Relaxed crystal structures

Hf3Al3N (Fd-3m), relaxed in r2SCAN:
{"group": "Fd-3m", "origin": 2, "cell": {"a": 12.12}, "sites": [["Hf", "48f", 0.4406, 0.125, 0.125], ["Al", "16c", 0, 0, 0], ["Al", "32e", 0.2105, 0.2105, 0.2105], ["N", "16d", 0.5, 0.5, 0.5]]}

La3B3N (R3m), relaxed in r2SCAN:
{"group": "R3m", "cell": {"a": 7.709, "c": 32.146}, "sites": [["La", "3a", 0, 0, 0.0725], ["La", "9b", 0.4977, 0.5023, 0.0696], ["La", "3a", 0, 0, 0.9442], ["La", "9b", 0.502, 0.498, 0.9496], ["La", "3a", 0, 0, 0.4935], ["La", "9b", 0.8328, 0.1672, 0.1605], ["B", "9b", 0.1373, 0.8627, 0.0066], ["B", "9b", 0.8625, 0.1375, 0.0072], ["B", "9b", 0.2619, 0.7381, 0.0076], ["B", "9b", 0.7381, 0.2619, 0.0092], ["N", "3a", 0, 0, 0.7938], ["N", "9b", 0.1652, 0.8348, 0.127]]}

La3B3N (R3m), relaxed in r2SCAN:
{"group": "R3m", "cell": {"a": 7.767, "c": 31.044}, "sites": [["La", "3a", 0, 0, 0.0675], ["La", "9b", 0.4954, 0.5046, 0.0624], ["La", "3a", 0, 0, 0.9348], ["La", "9b", 0.4964, 0.5036, 0.9384], ["La", "3a", 0, 0, 0.4861], ["La", "9b", 0.8486, 0.1514, 0.1644], ["B", "9b", 0.1378, 0.8622, -0.0008], ["B", "9b", 0.862, 0.138, -0.0003], ["B", "9b", 0.262, 0.738, 0.0002], ["B", "9b", 0.7378, 0.2622, 0.0007], ["N", "3a", 0, 0, 0.2095], ["N", "9b", 0.1617, 0.8383, 0.1238]]}

La3B3N (P-1), relaxed in r2SCAN:
{"group": "P-1", "cell": {"a": 7.783, "b": 7.745, "c": 10.619, "alpha": 79.53, "beta": 102.68, "gamma": 119.86}, "sites": [["La", "2i", 0.0383, 0.9684, 0.203], ["La", "2i", 0.0265, 0.4659, 0.1889], ["La", "2i", 0.5596, 0.4832, 0.1835], ["La", "2i", 0.5586, 0.9845, 0.1841], ["La", "2i", 0.2218, 0.2323, 0.5198], ["La", "2i", 0.2227, 0.7292, 0.5238], ["B", "2i", 0.2755, 0.1383, -0.0008], ["B", "2i", 0.1372, 0.274, 0.0018], ["B", "2i", 0.137, 0.8624, 0.0012], ["B", "2i", 0.5264, 0.2631, -0.0007], ["B", "2i", 0.2605, 0.5219, 0.0078], ["B", "2i", 0.2608, 0.7355, 0.0075], ["N", "2i", 0.9024, 0.107, 0.3671], ["N", "2i", 0.9059, 0.6113, 0.3673]]}

La3B3N (P-1), relaxed in PBEsol:
{"group": "P-1", "cell": {"a": 7.709, "b": 7.618, "c": 10.421, "alpha": 79.46, "beta": 103.22, "gamma": 119.62}, "sites": [["La", "2i", 0.0414, 0.9683, 0.2075], ["La", "2i", 0.0293, 0.4672, 0.1908], ["La", "2i", 0.5645, 0.4842, 0.1858], ["La", "2i", 0.5641, 0.9867, 0.1862], ["La", "2i", 0.2229, 0.2319, 0.5198], ["La", "2i", 0.2201, 0.7288, 0.5249], ["B", "2i", 0.2732, 0.1369, -0.0012], ["B", "2i", 0.136, 0.2719, 0.0011], ["B", "2i", 0.1356, 0.8634, 0.0006], ["B", "2i", 0.5247, 0.2625, -0.0011], ["B", "2i", 0.2614, 0.5206, 0.0086], ["B", "2i", 0.2613, 0.7367, 0.0082], ["N", "2i", 0.9027, 0.1065, 0.3634], ["N", "2i", 0.9027, 0.6137, 0.364]]}

Ac3B3N (P-1), relaxed in r2SCAN:
{"group": "P-1", "cell": {"a": 7.965, "b": 7.901, "c": 11.207, "alpha": 79.8, "beta": 102.93, "gamma": 119.74}, "sites": [["Ac", "2i", 0.0424, 0.9697, 0.2036], ["Ac", "2i", 0.0367, 0.4709, 0.1886], ["Ac", "2i", 0.5578, 0.4809, 0.1829], ["Ac", "2i", 0.5569, 0.9847, 0.1828], ["Ac", "2i", 0.2298, 0.2349, 0.5201], ["Ac", "2i", 0.2267, 0.7311, 0.5277], ["B", "2i", 0.2765, 0.1387, -0.0014], ["B", "2i", 0.1379, 0.2758, 0.001], ["B", "2i", 0.1379, 0.8617, 0.0007], ["B", "2i", 0.5271, 0.264, -0.0018], ["B", "2i", 0.2608, 0.5234, 0.0048], ["B", "2i", 0.2608, 0.735, 0.0047], ["N", "2i", 0.9088, 0.1064, 0.3672], ["N", "2i", 0.9071, 0.6178, 0.3697]]}

Ce3Si3N (Cmcm), relaxed in r2SCAN:
{"group": "Cmcm", "cell": {"a": 12.914, "b": 12.211, "c": 3.891}, "sites": [["Ce", "4c", 0, 0.1316, 0.25], ["Ce", "8g", 0.3531, 0.1562, 0.25], ["Si", "4c", 0, 0.4492, 0.25], ["Si", "8g", 0.3131, 0.4429, 0.25], ["N", "4c", 0, 0.7577, 0.25]]}

La3B3N (C2/m), relaxed in r2SCAN:
{"group": "C2/m", "cell": {"a": 13.678, "b": 7.558, "c": 10.922, "beta": 103.06}, "sites": [["La", "4i", 0.0398, 0, 0.1969], ["La", "4i", 0.5409, 0, 0.1829], ["La", "8j", 0.2794, 0.2649, 0.1798], ["La", "4f", 0.25, 0.25, 0.5], ["La", "4h", 0, 0.224, 0.5], ["B", "4i", 0.1373, 0, -0.0009], ["B", "4i", 0.2627, 0, 0.0095], ["B", "8j", 0.0687, 0.2066, -0.0008], ["B", "8j", 0.1323, 0.392, -0.0054], ["N", "4i", 0.0881, 0, 0.4312], ["N", "4i", 0.6974, 0, 0.3385]]}
